Relaxed structures: I41/amd ZrSiO4(100) on F-43m InAs(110)

2 cells of ZrSiO4(100) on 3 of InAs(110), with [001] along [001]; the film is strained by +1.6% and −2.2% in the plane and +0.0% along its normal. The learned potential PET-MAD placed the film on the substrate, for up to three pairs of terminations. DFT then relaxed up to 6 Å on each side of the interface, with the rest of the substrate held and the rest of the film rigid, and the same atoms of each slab alone.

The strained slab of I41/amd ZrSiO4(100) alone (96 O, 24 Si and 24 Zr atoms), relaxed in r2SCAN+rVV10:
144
Lattice="0 6.0877 0 -12.914 0 0 0 0 32" pbc="T T F"
O -11.462 4.554 6.588
O -5.005 4.554 6.588
O -8.234 5.537 6.588
O -1.777 5.537 6.588
O -12.631 0.842 7.621
O -10.294 0.842 7.622
O -6.174 0.842 7.621
O -3.837 0.842 7.622
O -9.402 3.162 7.623
O -7.066 3.162 7.623
O -2.945 3.162 7.623
O -0.609 3.162 7.622
Si -8.234 4.325 7.64
Si -1.777 4.325 7.64
Si -11.462 5.766 7.639
Si -5.005 5.766 7.639
Zr -8.234 1.168 7.798
Zr -1.777 1.168 7.798
Zr -11.462 2.835 7.798
Zr -5.005 2.835 7.798
O -11.463 4.792 8.988
O -5.006 4.792 8.989
O -8.233 5.3 8.989
O -1.776 5.3 8.989
O -8.233 1.651 9.828
O -1.776 1.651 9.828
O -11.462 2.353 9.828
O -5.005 2.353 9.828
O -12.664 0.174 11.049
O -10.261 0.172 11.046
O -6.207 0.174 11.049
O -3.804 0.172 11.046
Si -11.461 1.265 11.045
Si -5.004 1.265 11.045
Si -8.234 2.74 11.045
Si -1.777 2.74 11.045
O -9.435 3.833 11.046
O -7.032 3.831 11.049
O -2.978 3.833 11.046
O -0.575 3.831 11.048
Zr -11.462 4.316 11.045
Zr -5.005 4.316 11.045
Zr -8.234 5.777 11.045
Zr -1.777 5.777 11.045
O -8.238 1.68 12.266
O -1.781 1.68 12.266
O -11.456 2.326 12.265
O -4.999 2.326 12.265
O -11.463 4.723 13.127
O -5.006 4.723 13.127
O -8.234 5.37 13.127
O -1.777 5.37 13.127
O -12.656 0.8 14.347
O -6.199 0.8 14.347
Zr -8.232 1.251 14.348
Zr -1.776 1.251 14.348
Zr -11.464 2.753 14.349
Zr -5.007 2.753 14.349
O -7.039 3.206 14.345
O -0.582 3.206 14.345
Si -8.235 4.302 14.348
Si -1.778 4.302 14.348
Si -11.46 5.791 14.348
Si -5.004 5.791 14.348
O -10.264 0.802 14.35
O -3.807 0.802 14.35
O -9.432 3.202 14.351
O -2.975 3.202 14.351
O -11.467 4.724 15.57
O -5.01 4.724 15.57
O -8.228 5.37 15.569
O -1.771 5.37 15.569
O -8.235 1.679 16.431
O -1.778 1.679 16.431
O -11.462 2.327 16.431
O -5.005 2.327 16.431
O -10.268 0.163 17.649
O -3.811 0.163 17.649
O -12.661 0.158 17.655
O -6.204 0.158 17.655
Si -11.464 1.258 17.652
Si -5.007 1.258 17.652
Si -8.232 2.747 17.652
Si -1.775 2.747 17.652
O -9.428 3.844 17.651
O -7.035 3.846 17.654
O -2.971 3.844 17.651
O -0.578 3.846 17.654
Zr -11.461 4.294 17.653
Zr -5.004 4.294 17.653
Zr -8.235 5.797 17.653
Zr -1.778 5.797 17.653
O -8.238 1.68 18.874
O -1.781 1.68 18.874
O -11.456 2.326 18.873
O -4.999 2.326 18.873
O -11.463 4.723 19.735
O -5.006 4.723 19.735
O -8.234 5.37 19.735
O -1.777 5.37 19.735
O -7.035 3.216 20.95
O -0.578 3.216 20.95
O -12.662 0.789 20.951
O -10.263 0.788 20.952
O -6.205 0.789 20.951
O -3.806 0.788 20.952
Zr -8.234 1.271 20.959
Zr -1.777 1.271 20.959
Zr -11.463 2.733 20.958
Zr -5.006 2.733 20.958
O -9.434 3.217 20.954
O -2.977 3.217 20.954
Si -8.234 4.309 20.954
Si -1.777 4.309 20.954
Si -11.463 5.783 20.955
Si -5.006 5.783 20.955
O -11.465 4.696 22.172
O -5.008 4.696 22.172
O -8.234 5.397 22.171
O -1.777 5.397 22.171
O -8.232 1.745 23.012
O -1.775 1.745 23.012
O -11.465 2.259 23.013
O -5.008 2.259 23.013
Zr -11.463 4.205 24.198
Zr -5.006 4.205 24.198
Zr -8.234 5.88 24.2
Zr -1.777 5.88 24.2
O -12.633 0.119 24.383
O -10.293 0.118 24.377
O -6.176 0.119 24.383
O -3.836 0.118 24.377
Si -11.463 1.281 24.363
Si -5.006 1.281 24.363
Si -8.235 2.72 24.365
Si -1.778 2.72 24.365
O -9.404 3.884 24.383
O -7.065 3.884 24.384
O -2.947 3.884 24.383
O -0.608 3.884 24.384
O -8.236 1.513 25.417
O -1.779 1.513 25.417
O -11.462 2.487 25.416
O -5.005 2.487 25.416
